Relaxed surfaces of YScAl2C2O2 (R-3m)

Miller indices refer to the conventional cell with roughly a = 3.4 Å, c = 30.4 Å. A slab's termination, or an adsorbate's site, needn't be the most stable one. Unless it was free, the lattice is the bulk crystal's, which may come from another functional.

A (01-12) slab (8 Al, 8 C, 8 O, 4 Sc and 4 Y atoms), relaxed in r2SCAN:
32
Lattice="3.3762 0 0 0 10.3254 0 0 0 26.9337" pbc="T T F"
O 0 8.851 7.905
Al 0 7.081 8.066
C 1.688 6.254 8.564
Y 1.688 9.731 8.98
Sc 0 4.519 9.32
C 1.688 3.101 9.965
O 0 0.369 10.165
Al 1.688 6.571 10.591
Al 0 2.132 10.659
O 1.688 8.421 10.812
C 0 5.678 11.347
Y 0 9.389 12.011
Sc 1.688 4.02 12.058
C 0 2.375 12.729
O 1.688 10.086 13.281
Al 0 6.008 13.352
Al 1.688 1.557 13.582
O 0 7.805 13.652
C 1.688 5.191 14.205
Sc 0 3.545 14.875
Y 1.688 8.502 14.922
C 1.688 1.888 15.587
O 0 9.47 16.122
Al 0 0.995 16.342
Al 1.688 5.433 16.275
O 1.688 7.197 16.769
C 0 4.465 16.968
Sc 1.688 3.046 17.614
Y 0 8.16 17.953
C 0 1.312 18.37
Al 1.688 0.484 18.868
O 1.688 9.04 19.028

A (01-15) slab (16 Al, 16 C, 16 O, 8 Sc and 8 Y atoms), relaxed in r2SCAN:
64
Lattice="6.7523 0 0 1.6881 11.25 0 0 0 25.8412" pbc="T T F"
Y 6.74 1.461 7.837
Al 1.689 7.546 8.555
Al 5.064 7.533 8.567
C 3.373 6.562 8.792
C 6.757 6.571 8.799
O 1.699 9.266 8.818
O 1.593 0.702 8.913
O 5.159 0.692 8.947
O 5.053 9.234 8.876
Sc 1.722 4.838 9.139
Sc 5.032 4.832 9.142
C 6.75 3.187 9.301
C 3.378 3.339 9.45
Al 1.815 2.174 9.919
Al 4.938 2.174 9.935
Y 6.749 10.023 10.024
Y 3.38 10.06 10.033
Al 3.376 6.495 10.858
Al 6.753 6.49 10.86
C 1.682 5.45 11.397
C 5.07 5.455 11.396
O 3.373 8.169 11.53
O 6.756 8.166 11.534
O 1.68 10.538 11.545
O 5.074 10.555 11.535
Sc 6.754 3.692 11.681
Sc 3.376 3.76 11.712
C 1.685 1.961 11.893
C 5.067 1.989 11.919
Al 3.386 0.894 12.394
Al 6.742 0.883 12.387
Y 1.687 8.716 12.923
Y 5.065 8.718 12.918
Al 1.678 5.29 13.447
Al 5.074 5.301 13.454
C 3.379 4.223 13.948
C 6.749 4.195 13.923
Sc 1.688 2.424 14.129
Sc 5.063 2.492 14.16
O 1.679 6.879 14.306
O 5.073 6.896 14.296
O 3.379 9.265 14.311
O 6.749 9.268 14.307
C 3.382 0.734 14.444
C 6.746 0.729 14.445
Al 3.376 10.939 14.983
Al 6.752 10.944 14.981
Y 3.372 7.374 15.808
Y 6.755 7.411 15.818
Al 3.249 4.01 15.922
Al 6.879 4.01 15.906
C 1.686 2.845 16.391
C 5.066 2.997 16.54
Sc 3.343 1.346 16.703
Sc 6.784 1.352 16.699
O 3.471 5.482 16.928
O 6.658 5.492 16.894
O 1.699 8.2 16.965
O 5.054 8.168 17.023
C 3.38 10.872 17.049
C 6.747 10.863 17.043
Al 1.688 9.901 17.274
Al 5.063 9.888 17.286
Y 5.077 4.723 18.004

A (0 1 -1 11) slab (24 Al, 24 C, 24 O, 12 Sc and 12 Y atoms), relaxed in r2SCAN:
96
Lattice="6.7523 0 0 1.6881 14.7563 0 0 0 27.3546" pbc="T T F"
Y 6.755 0.392 7.893
O 1.687 13.085 7.873
O 5.067 12.153 8.107
C 1.699 4.546 8.54
C 5.054 4.548 8.531
Al 3.373 3.437 8.724
Al 6.754 3.508 8.714
Sc 3.366 6.122 8.789
Sc 6.759 6.148 8.8
O 1.676 0.168 9.11
O 5.075 0.174 9.099
C 1.688 7.855 9.097
C 5.069 7.937 9.164
Al 3.351 8.888 9.196
Al 6.782 8.899 9.194
Y 3.424 12.689 9.203
Y 6.703 12.696 9.207
O 3.28 10.431 10.045
O 6.852 10.439 10.044
C 6.751 2.427 10.357
Al 1.731 1.274 10.494
Al 5.018 1.269 10.491
C 3.373 2.501 10.453
Sc 5.055 4.144 10.894
Sc 1.698 4.165 10.915
O 1.693 12.774 10.929
Al 1.68 7.043 11
Al 5.072 7.023 10.997
O 5.059 12.715 10.975
C 3.374 5.884 11.174
C 6.755 5.861 11.15
Y 5.065 10.548 11.439
Y 1.691 10.738 11.65
O 5.089 8.348 12.213
O 1.665 8.398 12.198
C 1.694 0.391 12.326
C 5.057 0.379 12.314
Al 1.691 13.937 12.308
Al 5.059 13.911 12.333
Sc 3.383 2.036 12.769
Sc 6.745 2.025 12.757
Al 3.403 4.944 13.04
Al 6.727 4.959 13.037
O 3.443 10.54 13.031
O 6.685 10.574 13.019
C 5.072 3.763 13.15
C 1.683 3.831 13.218
Y 3.379 8.345 13.641
Y 6.749 8.422 13.713
C 1.693 12.937 14.137
C 5.056 13.005 14.205
O 3.443 6.194 14.336
O 6.685 6.227 14.323
Al 3.401 11.808 14.318
Al 6.726 11.823 14.315
Sc 3.383 14.742 14.597
Sc 6.746 14.731 14.585
C 3.384 1.632 15.04
C 6.747 1.62 15.028
Al 1.685 2.83 15.046
Al 5.069 2.857 15.022
O 5.039 8.419 15.141
O 1.711 8.37 15.156
Y 1.685 6.03 15.705
Y 5.063 6.22 15.916
C 3.373 10.906 16.204
C 6.755 10.883 16.181
O 1.684 3.994 16.425
O 5.07 4.052 16.379
Al 1.696 9.724 16.355
Al 5.056 9.745 16.358
Sc 1.678 12.602 16.44
Sc 5.074 12.623 16.461
Al 3.423 0.742 16.864
Al 6.709 0.737 16.861
C 6.755 14.266 16.902
C 3.377 14.34 16.997
O 3.277 6.328 17.31
O 6.848 6.337 17.31
Y 3.425 4.071 18.148
O 6.764 1.843 18.245
Y 6.704 4.079 18.152
Al 3.347 7.869 18.161
Al 6.777 7.88 18.159
C 5.06 8.83 18.19
O 3.366 1.837 18.256
C 1.689 8.912 18.257
Sc 3.369 10.62 18.555
Sc 6.763 10.646 18.566
Al 3.374 13.259 18.641
Al 6.755 13.33 18.631
C 1.678 12.221 18.815
C 5.075 12.219 18.823
O 5.062 4.614 19.248
Y 1.685 1.619 19.462
O 1.689 3.682 19.482
